Relaxed structures from a DFT study of these cases:
- interstitial N in RhAl (Pm-3m)
- a neutral Al vacancy in RhAl (Pm-3m)
- N trapped at a vacancy of Al in RhAl (Pm-3m)
- a neutral Rh vacancy in RhAl (Pm-3m)
- N trapped at a vacancy of Rh in RhAl (Pm-3m)
- N migration by the interstitial mechanism in RhAl (Pm-3m)

They can include metastable forms, forms that only their symmetry keeps from distorting, and reference structures, such as a clean host or a free molecule. Many lattices were held, and may come from another functional. Learned potentials proposed many of the starting structures, and made any amorphous part.

A supercell (54 Al, 1 N and 54 Rh atoms), relaxed in r2SCAN:
109
Lattice="8.9405 0 8.9405 0 8.9405 8.9405 0 -8.9405 8.9405" pbc="T T T"
Rh 0.018 0 3.013
Rh 2.981 0 3.474
Al 1.454 -1.526 4.562
Al 1.454 1.526 4.562
Rh 2.98 -2.995 5.997
Rh 5.975 0 5.997
Rh 2.98 2.995 5.997
Rh 2.98 0 6.145
Al 1.488 -4.477 7.46
Al 1.485 -1.495 7.493
Al 4.475 -1.495 7.493
Al 1.485 1.495 7.493
Al 4.475 1.495 7.493
Al 1.488 4.477 7.46
Rh 0.013 -5.973 8.945
Rh 0.013 5.974 8.945
Rh 2.98 -2.983 8.954
Rh 5.966 -2.986 8.954
Rh 2.98 0 8.989
Rh 5.964 0 8.954
Rh 2.98 2.983 8.954
Rh 5.966 2.986 8.954
Al 1.573 -7.533 10.431
Al 1.512 -4.501 10.431
Al 4.449 -4.501 10.431
Al 1.488 -1.492 10.431
Al 4.473 -1.492 10.431
Al 7.481 -1.469 10.431
Al 1.488 1.492 10.431
Al 4.473 1.492 10.431
Al 7.481 1.469 10.431
Al 1.512 4.501 10.431
Al 4.449 4.501 10.431
Al 1.573 7.533 10.431
Rh 0.013 -5.974 11.916
Rh 2.98 -2.983 11.908
Rh 5.966 -2.986 11.908
Rh 2.98 0 11.872
Rh 5.964 0 11.908
Rh 2.98 2.983 11.908
Rh 5.966 2.986 11.908
Rh 0.013 5.974 11.916
Rh 2.98 -5.979 11.954
Rh 2.98 5.978 11.954
Al 1.488 -4.477 13.401
Al 4.473 -4.478 13.401
Al 7.45 -4.47 13.387
Al 1.485 -1.495 13.368
Al 4.475 -1.495 13.368
Al 7.458 -1.493 13.401
Al 1.485 1.495 13.368
Al 4.475 1.495 13.368
Al 7.458 1.493 13.401
Al 1.488 4.478 13.401
Al 4.473 4.477 13.401
Al 7.45 4.47 13.387
Al 4.506 -7.414 13.503
Al 4.506 7.414 13.503
Rh 2.98 0 14.716
Rh 5.971 -5.95 14.92
Rh 8.93 -5.95 14.881
Rh 2.98 -2.995 14.864
Rh 5.971 -2.991 14.881
Rh 8.93 -2.99 14.92
Rh 5.975 0 14.864
Rh 8.926 0 14.938
Rh 2.98 2.995 14.864
Rh 5.971 2.991 14.881
Rh 8.93 2.99 14.92
Rh 5.971 5.95 14.92
Rh 8.93 5.95 14.881
Al 1.454 -1.526 16.299
Al 4.506 -1.526 16.299
Al 1.454 1.526 16.299
Al 4.506 1.526 16.299
Al 7.458 -7.448 16.4
Al 4.473 -4.463 16.4
Al 7.45 -4.47 16.414
Al 7.443 -1.493 16.4
Al 7.443 1.493 16.4
Al 4.473 4.463 16.4
Al 7.45 4.47 16.414
Al 7.458 7.448 16.4
Rh 2.98 0 17.387
Rh 2.98 -2.962 17.847
Rh 0.018 0 17.848
Rh 5.942 0 17.848
Rh 2.98 2.962 17.848
Rh 5.947 -2.967 17.886
Rh 8.935 -2.986 17.894
Rh 8.937 0 17.894
Rh 5.947 2.967 17.886
Rh 8.935 2.986 17.894
Al 7.45 -4.47 19.371
Al 7.42 -1.469 19.371
Al 4.388 -1.408 19.371
N 2.98 0 19.371
Al 4.387 1.407 19.371
Al 7.42 1.469 19.371
Al 7.45 4.47 19.371
Rh 8.935 -2.986 20.848
Rh 8.937 0 20.848
Rh 8.935 2.986 20.848
Rh 5.947 -2.967 20.856
Rh 5.942 0 20.894
Rh 5.947 2.967 20.856
Al 7.443 -1.493 22.342
Al 7.443 1.493 22.342
Rh 8.926 0 23.804

A supercell (54 Al, 1 N and 54 Rh atoms), relaxed in r2SCAN:
109
Lattice="8.9405 0 8.9405 0 8.9405 8.9405 0 -8.9405 8.9405" pbc="T T T"
Rh 0.001 -2.971 2.976
Rh 2.999 -0.012 3.011
Al 1.49 -1.493 4.478
Al 1.49 1.489 4.523
Rh 0.002 -2.987 5.963
Rh 0.001 -0.006 5.973
Rh 2.978 -0.006 5.973
Rh 5.946 -0.006 5.954
Rh 0.001 2.987 5.974
Rh 2.979 2.987 5.974
Al 1.49 -4.496 7.461
Al 1.49 -1.5 7.457
Al 4.457 -1.499 7.455
Al 1.49 1.491 7.459
Al 4.453 1.49 7.454
Al 1.49 4.483 7.46
Rh 0.006 -2.988 8.941
Rh 2.973 -2.988 8.941
Rh 5.955 -2.983 8.941
Rh 0.016 -0.004 8.941
Rh 2.964 -0.004 8.941
Rh 5.892 -0.008 8.941
Rh 8.761 0.021 8.941
Rh 0.012 2.984 8.941
Rh 2.968 2.984 8.941
Rh 5.909 2.983 8.941
Rh 0.004 5.969 8.941
Al 1.49 -4.496 10.421
Al 4.477 -4.477 10.424
Al 1.49 -1.5 10.425
Al 4.457 -1.499 10.427
Al 7.434 -1.488 10.427
Al 1.49 1.491 10.423
Al 4.453 1.49 10.428
Al 1.49 4.483 10.422
Al 4.461 4.479 10.426
Al 1.49 7.484 10.412
Al 7.393 1.494 10.468
Al 1.49 -7.446 10.718
Rh 5.972 -5.953 11.927
Rh 0.002 -2.987 11.919
Rh 2.978 -2.987 11.919
Rh 5.958 -2.981 11.917
Rh 0.002 -0.006 11.909
Rh 2.978 -0.006 11.909
Rh 5.946 -0.006 11.928
Rh 0.001 2.987 11.908
Rh 2.979 2.987 11.908
Rh 5.948 2.987 11.927
Rh 2.979 5.969 11.917
Rh 2.996 -5.947 11.954
Rh 8.921 -0.012 11.951
Rh 8.923 2.994 11.954
Al 4.473 -7.45 13.422
Al 1.49 -4.464 13.424
Al 4.472 -4.457 13.421
Al 7.448 -4.457 13.401
Al 1.49 -1.493 13.404
Al 4.472 -1.502 13.404
Al 7.448 -1.502 13.419
Al 1.49 1.489 13.36
Al 4.473 1.49 13.401
Al 7.447 1.49 13.422
Al 1.49 4.477 13.398
Al 4.472 4.483 13.401
Al 7.448 4.483 13.421
Al 4.473 7.439 13.419
Rh 5.948 -5.953 14.895
Rh 8.924 -5.947 14.869
Rh 0.001 -2.971 14.906
Rh 2.978 -2.971 14.906
Rh 5.962 -2.981 14.905
Rh 2.998 -0.012 14.872
Rh 5.975 -0.006 14.895
Rh 2.996 2.993 14.869
Rh 5.972 2.987 14.895
Rh 2.978 5.954 14.903
Rh 5.958 5.96 14.905
Al 1.489 1.494 16.105
Al 7.393 -7.447 16.354
Al 4.461 -4.462 16.396
Al 7.443 -4.477 16.398
Al 1.49 -1.456 16.41
Al 4.486 -1.488 16.395
Al 7.463 -1.499 16.395
Al 4.528 1.494 16.354
Al 7.467 1.49 16.395
Al 4.477 4.463 16.398
Al 7.459 4.479 16.396
Al 7.434 7.453 16.395
Rh 8.819 -5.969 17.881
Rh 2.975 -2.972 17.882
Rh 5.965 -2.983 17.881
Rh 3.16 0.022 17.882
Rh 6.028 -0.008 17.881
N 1.49 1.4 17.882
Rh 3.102 2.97 17.882
Rh 6.011 2.983 17.881
Al 7.443 -4.477 19.365
Al 4.486 -1.488 19.368
Al 7.463 -1.499 19.368
Al 4.528 1.494 19.409
Al 7.467 1.49 19.368
Al 7.459 4.479 19.366
Rh 5.962 -2.981 20.857
Rh 5.975 -0.006 20.868
Al 7.448 -1.502 22.344
Al 7.447 1.49 22.341
Rh 8.921 -0.012 23.812

A supercell (53 Al, 1 N and 54 Rh atoms), relaxed in r2SCAN:
108
Lattice="8.9405 0 8.9405 0 8.9405 8.9405 0 -8.9405 8.9405" pbc="T T T"
Rh 0 -2.982 2.994
Rh 0.001 0.002 2.968
Al 1.508 -1.395 4.471
Rh 0 -2.982 5.947
Rh 0.001 0.001 5.973
Rh 2.993 0.014 6.009
Rh 0.013 2.994 6.009
Rh 2.951 2.951 6.396
Al 1.489 -4.462 7.412
Al 1.488 -1.474 7.436
Al 4.463 -1.468 7.43
Al 1.447 1.447 7.505
Al 4.492 1.459 7.535
Al 1.458 4.492 7.535
Rh 2.981 -2.964 8.899
Rh 2.978 -0.01 8.987
Rh 5.97 -0.008 8.957
Rh 5.976 2.981 8.983
Rh 2.981 5.976 8.983
Rh 2.978 2.978 9.105
Al 4.488 -4.452 10.347
Al 1.459 -4.448 10.347
Al 1.447 -7.493 10.377
Al 1.488 -1.495 10.439
Al 4.473 -1.494 10.435
Al 7.466 1.488 10.446
Al 1.488 7.466 10.446
Al 7.468 -1.472 10.456
Al 1.488 1.488 10.469
Al 4.478 1.489 10.47
Al 1.489 4.479 10.47
Al 4.478 4.479 10.47
Rh 2.951 -5.989 11.486
Rh 0.013 -5.947 11.873
Rh 0.019 -2.988 11.93
Rh 2.974 -2.985 11.869
Rh 5.961 -2.98 11.915
Rh 2.981 0.005 11.938
Rh 5.958 0 11.934
Rh 0.005 2.981 11.938
Rh 5.968 2.979 11.94
Rh 2.979 5.969 11.939
Rh 5.968 5.968 11.935
Rh 2.986 2.986 11.966
Al 4.302 -7.347 13.411
N 3.197 -5.749 13.411
Al 1.596 -4.64 13.411
Al 7.427 -4.49 13.411
Al 4.509 -4.432 13.411
Al 1.513 -1.527 13.411
Al 4.45 -1.513 13.411
Al 7.466 -1.474 13.411
Al 1.491 1.491 13.411
Al 4.481 1.491 13.411
Al 7.545 1.508 13.411
Al 7.499 4.445 13.411
Al 1.491 4.481 13.411
Al 4.479 4.479 13.411
Al 4.445 7.499 13.411
Rh 5.953 -8.921 14.893
Rh 0.019 -2.988 14.893
Rh 5.961 -2.98 14.907
Rh 2.981 0.005 14.884
Rh 5.958 0 14.888
Rh 0.005 2.981 14.884
Rh 2.986 2.986 14.856
Rh 5.968 2.979 14.883
Rh 2.979 5.969 14.883
Rh 5.968 5.968 14.887
Rh 5.955 -5.966 14.954
Rh 2.974 -2.985 14.953
Al 7.445 -7.453 16.384
Al 7.446 -4.467 16.387
Al 1.488 -1.495 16.383
Al 4.473 -1.494 16.387
Al 7.468 -1.472 16.366
Al 1.488 1.488 16.353
Al 4.478 1.489 16.353
Al 7.466 1.488 16.376
Al 4.478 4.479 16.352
Al 7.472 4.463 16.37
Al 7.45 7.45 16.363
Al 4.488 -4.452 16.475
Rh 2.978 2.978 17.718
Rh 8.93 -5.962 17.836
Rh 2.978 -0.01 17.835
Rh 5.976 2.981 17.839
Rh 5.972 -2.968 17.901
Rh 8.933 -2.97 17.866
Rh 5.97 -0.008 17.866
Rh 8.933 -0.008 17.912
Rh 8.93 2.978 17.927
Rh 5.972 5.972 17.861
Rh 8.932 5.971 17.897
Al 4.492 1.459 19.288
Al 7.472 -4.478 19.393
Al 4.463 -1.468 19.392
Al 7.451 -1.49 19.399
Al 7.445 1.488 19.379
Al 7.446 4.474 19.376
Rh 2.994 0.014 20.813
Rh 5.955 2.974 20.809
Rh 5.953 0.019 20.87
Rh 8.939 -0.001 20.877
Al 7.452 -1.488 22.352
Al 7.413 1.513 22.352
Rh 8.939 -0.001 23.826
Rh 8.933 -0.008 26.791

A supercell (53 Al, 1 N and 54 Rh atoms), relaxed in r2SCAN:
108
Lattice="8.9405 0 8.9405 0 8.9405 8.9405 0 -8.9405 8.9405" pbc="T T T"
Al 1.491 -1.435 4.471
N 1.492 2.923 4.471
Rh 2.992 2.92 5.945
Rh 0.001 -5.96 5.965
Rh 0.004 -2.995 5.959
Rh 2.993 -0.024 5.973
Al 1.491 -1.489 7.441
Al 4.458 -1.482 7.438
Al 1.491 1.441 7.43
Al 4.464 1.478 7.441
Al 1.491 4.476 7.446
Al 1.491 -4.474 7.456
Rh -0.001 -2.982 8.944
Rh 2.983 -2.982 8.943
Rh 5.961 0.002 8.941
Rh 0.002 2.977 8.931
Rh 2.98 2.977 8.932
Rh 5.961 2.978 8.942
Rh -0.001 5.958 8.939
Rh 2.983 5.958 8.939
Rh 0.002 -5.964 8.951
Rh 2.98 -5.964 8.951
Rh 0 -0.002 8.953
Rh 2.982 -0.002 8.953
Al 1.491 -4.465 10.437
Al 1.491 -1.481 10.427
Al 4.48 -1.487 10.422
Al 7.464 -1.482 10.445
Al 1.491 1.495 10.426
Al 4.471 1.493 10.428
Al 7.458 1.478 10.442
Al 1.491 4.466 10.427
Al 4.47 4.47 10.43
Al 1.491 7.451 10.442
Al 1.491 -7.499 10.453
Al 4.456 -4.485 10.45
Rh 2.992 -6.02 11.938
Rh 2.99 -2.952 11.912
Rh 5.963 -2.981 11.919
Rh 0.001 0.014 11.92
Rh 2.981 0.014 11.92
Rh 5.946 -0.003 11.92
Rh 8.929 -0.025 11.909
Rh 8.93 2.92 11.939
Rh 0.002 2.98 11.919
Rh 2.981 2.98 11.919
Rh 5.957 2.977 11.919
Rh 0.004 5.945 11.923
Rh 2.978 5.945 11.923
Rh 5.959 5.959 11.919
Rh 2.993 8.916 11.909
Al 4.467 -7.505 13.411
Al 4.48 -4.461 13.412
Al 7.452 -4.473 13.412
Al 1.49 -4.211 13.411
Al 4.476 -1.482 13.411
Al 7.461 -1.489 13.411
Al 1.491 -1.44 13.411
Al 7.455 1.435 13.412
Al 1.491 1.5 13.412
Al 4.47 1.495 13.412
Al 1.491 4.47 13.412
Al 4.47 4.467 13.412
Al 7.442 4.48 13.411
Al 4.461 7.452 13.411
Rh 5.965 -5.964 14.905
Rh 2.99 -2.952 14.911
Rh 5.963 -2.981 14.904
Rh 0.001 0.014 14.902
Rh 2.981 0.014 14.902
Rh 5.946 -0.003 14.903
Rh 8.929 -0.025 14.914
Rh 8.93 2.92 14.884
Rh 2.981 2.98 14.905
Rh 5.957 2.977 14.905
Rh 2.978 5.946 14.9
Rh 5.959 5.959 14.904
Al 7.452 -7.448 16.395
Al 4.456 -4.485 16.373
Al 7.453 -4.47 16.393
Al 1.491 -1.482 16.396
Al 4.48 -1.487 16.401
Al 7.464 -1.482 16.378
Al 1.491 1.495 16.396
Al 4.471 1.493 16.395
Al 7.458 1.478 16.381
Al 4.47 4.47 16.393
Al 7.467 4.456 16.372
Al 7.442 7.454 16.401
Rh 5.961 -2.985 17.882
Rh 0 -0.003 17.869
Rh 2.982 -0.003 17.869
Rh 5.961 0.002 17.882
Rh 5.961 2.979 17.882
Rh 5.961 5.955 17.882
Al 7.467 -4.485 19.391
Al 4.458 -1.482 19.385
Al 7.442 -1.487 19.363
Al 4.464 1.478 19.382
Al 7.452 1.493 19.368
Al 7.453 4.47 19.37
Rh 8.931 -2.952 20.852
Rh 5.976 -0.002 20.86
Rh 5.965 2.977 20.859
Al 7.446 -1.482 22.352
Al 7.452 1.495 22.352
Rh 5.975 -0.002 23.843
Rh 8.931 -2.952 23.852

A supercell (53 Al, 1 N and 54 Rh atoms), relaxed in r2SCAN:
108
Lattice="8.9405 0 8.9405 0 8.9405 8.9405 0 -8.9405 8.9405" pbc="T T T"
Rh 1.644 1.311 4.29
Al 1.538 -1.343 4.404
Rh 0.004 -2.988 5.955
Rh 0.005 2.97 5.951
Rh 2.991 -0.036 6.111
Al 1.501 -4.472 7.448
Al 1.491 1.495 7.409
Al 4.476 1.487 7.444
Al 1.505 4.464 7.443
Al 1.485 -1.499 7.458
Al 4.485 -1.494 7.45
Rh 0.003 -5.967 8.932
Rh 0.005 -2.982 8.938
Rh 2.984 -2.987 8.935
Rh 0.011 0.002 8.946
Rh 5.963 0.003 8.943
Rh 0.011 2.977 8.938
Rh 5.954 2.982 8.943
Rh 2.989 -0.001 8.992
Rh 2.984 2.986 8.953
Rh 2.978 5.977 8.957
Al 1.484 -4.462 10.424
Al 4.486 -4.471 10.429
Al 1.505 -1.484 10.438
Al 4.473 -1.488 10.436
Al 7.432 -1.511 10.412
Al 1.508 1.488 10.435
Al 4.469 1.489 10.44
Al 7.445 1.497 10.43
Al 1.489 4.467 10.431
Al 4.466 4.487 10.451
Al 1.505 7.486 10.47
Al 1.535 -7.515 10.58
Rh 2.988 -5.811 11.889
Rh 0.01 -2.971 11.922
Rh 5.963 -2.979 11.924
Rh 2.99 -2.931 11.919
Rh 8.816 -0.053 11.871
Rh 0.09 0.007 11.927
Rh 2.997 0.004 11.926
Rh 5.929 -0.003 11.919
Rh 0.011 2.987 11.922
Rh 2.982 2.951 11.927
Rh 5.948 2.975 11.923
Rh 2.937 5.904 11.923
Al 4.239 -7.575 13.287
Al 4.371 7.564 13.3
Al 1.489 -4.507 13.416
Al 4.477 -4.476 13.407
Al 7.445 -4.474 13.41
Al 1.508 -1.488 13.408
Al 4.47 -1.485 13.41
Al 7.444 -1.496 13.416
Al 1.506 1.489 13.41
Al 4.473 1.486 13.406
Al 7.497 1.486 13.404
Al 1.491 4.474 13.416
Al 4.466 4.486 13.398
Al 7.447 4.468 13.405
Rh 5.957 -5.973 14.889
Rh 3.01 -5.939 14.919
Rh 0.01 -2.983 14.899
Rh 2.984 -2.968 14.909
Rh 5.954 -2.978 14.903
Rh 0.011 0.001 14.909
Rh 2.983 0.005 14.872
Rh 5.948 0.002 14.899
Rh 8.907 -0.03 14.929
Rh 0.009 2.981 14.901
Rh 2.985 2.983 14.904
Rh 5.952 2.974 14.896
Rh 2.978 5.969 14.886
Rh 5.952 5.967 14.887
Al 7.445 -7.45 16.387
Al 4.469 -4.466 16.395
Al 7.439 -4.472 16.389
Al 1.488 -1.492 16.387
Al 4.466 -1.473 16.407
Al 7.44 -1.491 16.397
Al 1.49 1.495 16.393
Al 4.466 1.479 16.405
Al 7.448 1.485 16.386
Al 4.467 4.465 16.385
Al 7.452 4.451 16.371
Al 7.446 7.453 16.382
Rh 2.935 0.004 17.824
Rh 5.945 -2.966 17.894
Rh 5.955 0.002 17.897
Rh 2.977 2.962 17.89
Rh 5.952 2.964 17.888
Rh 5.96 5.951 17.873
Rh 8.939 5.953 17.874
Al 7.44 -4.464 19.374
Al 7.479 -1.505 19.358
Al 7.483 1.509 19.357
Al 7.446 4.461 19.376
Al 4.348 -1.366 19.5
Al 4.371 1.384 19.487
Rh 8.908 -5.927 20.832
Rh 5.955 -2.964 20.863
N 4.181 0.008 20.865
Rh 6.261 0.003 20.863
Rh 5.967 2.962 20.863
Rh 8.936 5.95 20.862
Al 7.482 -1.506 22.369
Al 7.478 1.51 22.371
Rh 5.966 0.002 23.826
Rh 8.936 0.002 26.813

A supercell (54 Al, 1 N and 53 Rh atoms), relaxed in r2SCAN:
108
Lattice="8.9405 0 8.9405 0 8.9405 8.9405 0 -8.9405 8.9405" pbc="T T T"
N 0.001 0.001 1.198
Rh 0 -2.967 2.975
Rh 2.968 0 2.975
Rh 0 2.967 2.975
Rh 0 0 3.286
Al 1.508 -1.507 4.5
Al 1.508 1.508 4.5
Rh 0.001 -2.988 5.971
Rh 2.989 0 5.971
Rh 0.001 2.988 5.971
Rh 0 0 6.057
Al 1.496 -4.466 7.451
Al 1.49 -1.489 7.468
Al 4.467 -1.495 7.451
Al 1.49 1.49 7.468
Al 4.467 1.496 7.451
Al 1.496 4.467 7.451
Rh 2.966 -5.975 8.941
Rh 0.001 -5.885 8.902
Rh 2.984 -2.984 8.947
Rh 5.976 -2.965 8.94
Rh 0 -2.945 8.95
Rh 2.946 0 8.95
Rh 5.886 0 8.902
Rh 0 2.946 8.95
Rh 2.984 2.984 8.947
Rh 5.976 2.966 8.94
Rh 0 5.886 8.902
Rh 2.966 5.976 8.94
Rh 0 0 8.966
Al 1.37 -7.57 10.312
Al 7.571 -1.37 10.312
Al 7.57 1.371 10.313
Al 1.371 7.57 10.313
Al 1.479 -4.483 10.431
Al 4.471 -4.47 10.427
Al 1.488 -1.488 10.435
Al 4.484 -1.478 10.431
Al 1.488 1.488 10.435
Al 4.483 1.479 10.431
Al 1.479 4.483 10.431
Al 4.471 4.471 10.427
Rh 2.968 -5.973 11.907
Rh 0 -2.975 11.924
Rh 2.982 -2.981 11.915
Rh 5.973 -2.967 11.907
Rh 0.001 0 11.912
Rh 2.976 0 11.924
Rh 5.973 0 11.915
Rh 0 2.976 11.924
Rh 2.982 2.981 11.915
Rh 5.974 2.968 11.907
Rh 2.968 5.973 11.907
Al 4.467 -7.453 13.402
Al 1.488 -4.473 13.402
Al 4.471 -4.47 13.395
Al 7.454 -4.466 13.402
Al 1.49 -1.49 13.411
Al 4.474 -1.487 13.402
Al 7.433 -1.507 13.44
Al 1.49 1.49 13.411
Al 4.474 1.487 13.402
Al 7.433 1.508 13.441
Al 1.488 4.474 13.402
Al 4.471 4.471 13.395
Al 7.454 4.467 13.402
Al 4.467 7.453 13.402
Rh 2.985 -5.956 14.906
Rh 5.963 -5.962 14.898
Rh 0.001 -2.978 14.895
Rh 2.979 -2.978 14.898
Rh 5.957 -2.984 14.905
Rh 0 0 14.871
Rh 2.979 0 14.896
Rh 5.953 0 14.912
Rh 0.001 2.979 14.895
Rh 2.979 2.979 14.898
Rh 5.957 2.984 14.906
Rh 2.984 5.957 14.906
Rh 5.963 5.963 14.898
Al 7.499 -7.498 16.425
Al 4.471 -4.47 16.404
Al 7.445 -4.466 16.391
Al 4.474 -1.495 16.391
Al 7.451 -1.489 16.408
Al 1.442 -1.441 16.426
Al 1.442 1.442 16.425
Al 4.474 1.496 16.391
Al 7.451 1.49 16.408
Al 4.471 4.471 16.405
Al 7.445 4.467 16.391
Al 7.499 7.499 16.425
Rh 3.055 0 17.842
Rh 5.957 -2.984 17.887
Rh 5.995 0 17.89
Rh 5.957 2.984 17.888
Al 7.462 -4.483 19.371
Al 4.458 -1.478 19.371
Al 7.453 -1.488 19.376
Al 4.458 1.479 19.371
Al 7.453 1.488 19.376
Al 7.462 4.483 19.371
Rh 5.96 -2.981 20.856
Rh 5.966 0 20.865
Rh 5.96 2.981 20.856
Al 7.451 -1.49 22.352
Al 7.451 1.49 22.352
Rh 5.962 0 23.836
